Relaxed structures: Fm-3m RbCl(110) on C2/c SrAl4O7(001)

2 cells of RbCl(110) on 1 of SrAl4O7(001), with [1-12] along [1-10]; the film is strained by −0.8% and −2.8% in the plane and +2.0% along its normal. The learned potential PET-MAD placed the film on the substrate, for up to three pairs of terminations. DFT then relaxed up to 6 Å on each side of the interface, with the rest of the substrate held and the rest of the film rigid, and the same atoms of each slab alone.

The interface (28 Al, 16 Cl, 49 O, 16 Rb and 7 Sr atoms), relaxed in r2SCAN+rVV10:
116
Lattice="7.9122 0 0 2.7804 7.4076 0 0 0 50.4" pbc="T T F"
O 5.513 3.321 7.107
O 0.532 1.314 7.266
O 4.461 6.036 7.623
O 9.415 6.733 7.701
Sr 5.153 1.319 7.876
Al 3.204 7.108 7.909
Al 1.596 2.304 8.063
Al 5.341 4.657 8.123
O 1.522 3.929 8.471
Al 8.683 5.45 8.524
O 6.952 5.383 8.757
O 2.767 1.572 9.108
O 4.817 4.062 9.761
O 3.344 7.302 9.804
O 6.145 1.507 10.208
Al 2.119 0.539 10.395
O 8.833 5.983 10.36
Al 7.032 5.622 10.524
Al 6.975 0.094 10.708
Sr 2.61 3.799 10.713
Al 5.638 3.017 10.875
O 6.074 6.898 11.113
O 6.924 4.131 11.482
O 1.726 1.633 11.728
O 4.561 2.734 12.232
O 7.341 0.217 12.495
O 2.946 4.882 12.88
Al 0.644 1.4 13.074
Al 7.205 4.337 13.234
Sr 3.811 0.555 13.312
O 8.051 5.855 13.312
Al 9.769 6.114 13.389
Al 4.132 3.816 13.55
O 7.976 2.885 13.744
O 5.666 4.538 14.129
O 1.507 0.618 14.391
O 3.533 2.873 14.891
O 10.066 6.361 15.154
O 4.976 0.606 15.539
Al 3.688 7.082 15.733
Al 5.962 4.785 15.893
Sr 1.229 2.936 15.971
O 7.681 5.043 15.971
Al 8.527 6.562 16.048
Al 4.395 2.091 16.209
O 4.874 6.017 16.402
O 5.61 3.274 16.787
O 0.478 0.757 17.05
O 3.302 1.861 17.55
O 8.862 6.752 17.813
O 1.686 4.009 18.198
Al 7.297 0.527 18.392
Al 5.945 3.464 18.552
O 6.791 4.983 18.63
Sr 5.331 7.09 18.63
Al 8.51 5.241 18.707
Al 2.872 2.943 18.868
O 6.716 2.012 19.061
O 4.406 3.665 19.446
O 2.99 7.185 19.784
O 2.293 2.06 20.262
O 8.827 5.498 20.469
O 6.525 7.201 20.703
Al 2.444 6.176 21.13
Al 4.74 3.876 21.178
O 6.442 4.154 21.21
Al 7.22 5.708 21.23
Sr 7.847 2.023 21.333
Al 3.23 1.24 21.514
O 3.724 5.152 21.728
O 4.505 2.378 22.107
O 9.979 7.094 22.599
O 2.155 0.989 22.891
O 7.344 6.039 22.948
O 8.529 3.292 23.364
Al 8.667 6.955 23.781
Al 4.88 2.629 23.924
Sr 4.407 6.117 23.877
Al 1.881 2.319 24.007
Al 7.557 4.581 24.014
O 5.893 4.044 24.163
O 5.464 1.086 24.416
O 3.318 3.068 24.584
O 8.618 5.647 25.02
Cl 0.917 1.331 25.832
Rb 4.785 0.286 26.879
Rb 2.283 4.222 26.865
Cl 5.044 5.747 26.922
Rb 1.068 0.364 29.115
Cl 3.685 2.281 29.241
Rb 6.361 4.107 29.256
Cl 9.022 6.007 29.288
Rb 4.99 0.423 31.567
Cl 7.664 2.275 31.567
Rb 2.425 4.127 31.567
Cl 5.098 5.978 31.567
Rb 1.034 0.423 33.931
Cl 3.708 2.275 33.931
Rb 6.381 4.127 33.931
Cl 9.054 5.978 33.931
Rb 4.99 0.423 36.294
Cl 7.664 2.275 36.294
Rb 2.425 4.127 36.294
Cl 5.098 5.978 36.294
Rb 1.034 0.423 38.658
Cl 3.708 2.275 38.658
Rb 6.381 4.127 38.658
Cl 9.054 5.978 38.658
Rb 5 0.427 41.046
Rb 2.434 4.131 41.046
Cl 7.67 2.283 41.071
Cl 5.104 5.987 41.071
Rb 1.035 0.426 43.321
Cl 3.714 2.274 43.327
Rb 6.382 4.13 43.321
Cl 9.06 5.977 43.327

The strained slab of Fm-3m RbCl(110) alone (16 Cl and 16 Rb atoms), relaxed in r2SCAN+rVV10:
32
Lattice="7.9122 0 0 2.7804 7.4076 0 0 0 30.24" pbc="T T F"
Rb 5.017 0.427 6.919
Cl 7.7 2.274 6.899
Rb 2.457 4.141 6.938
Cl 5.14 5.981 6.906
Rb 1.07 0.427 9.178
Cl 3.735 2.276 9.176
Rb 6.409 4.114 9.18
Cl 9.079 5.988 9.177
Rb 5.013 0.416 11.582
Cl 7.686 2.268 11.582
Rb 2.447 4.12 11.582
Cl 5.12 5.971 11.582
Rb 1.057 0.416 13.946
Cl 3.73 2.268 13.946
Rb 6.403 4.12 13.946
Cl 9.076 5.971 13.946
Rb 5.013 0.416 16.309
Cl 7.686 2.268 16.309
Rb 2.447 4.12 16.309
Cl 5.12 5.971 16.309
Rb 1.057 0.416 18.673
Cl 3.73 2.268 18.673
Rb 6.403 4.12 18.673
Cl 9.076 5.971 18.673
Rb 5.023 0.42 21.06
Cl 7.692 2.276 21.086
Rb 2.457 4.124 21.06
Cl 5.127 5.98 21.086
Rb 1.058 0.419 23.335
Cl 3.736 2.267 23.341
Rb 6.404 4.123 23.335
Cl 9.083 5.97 23.341
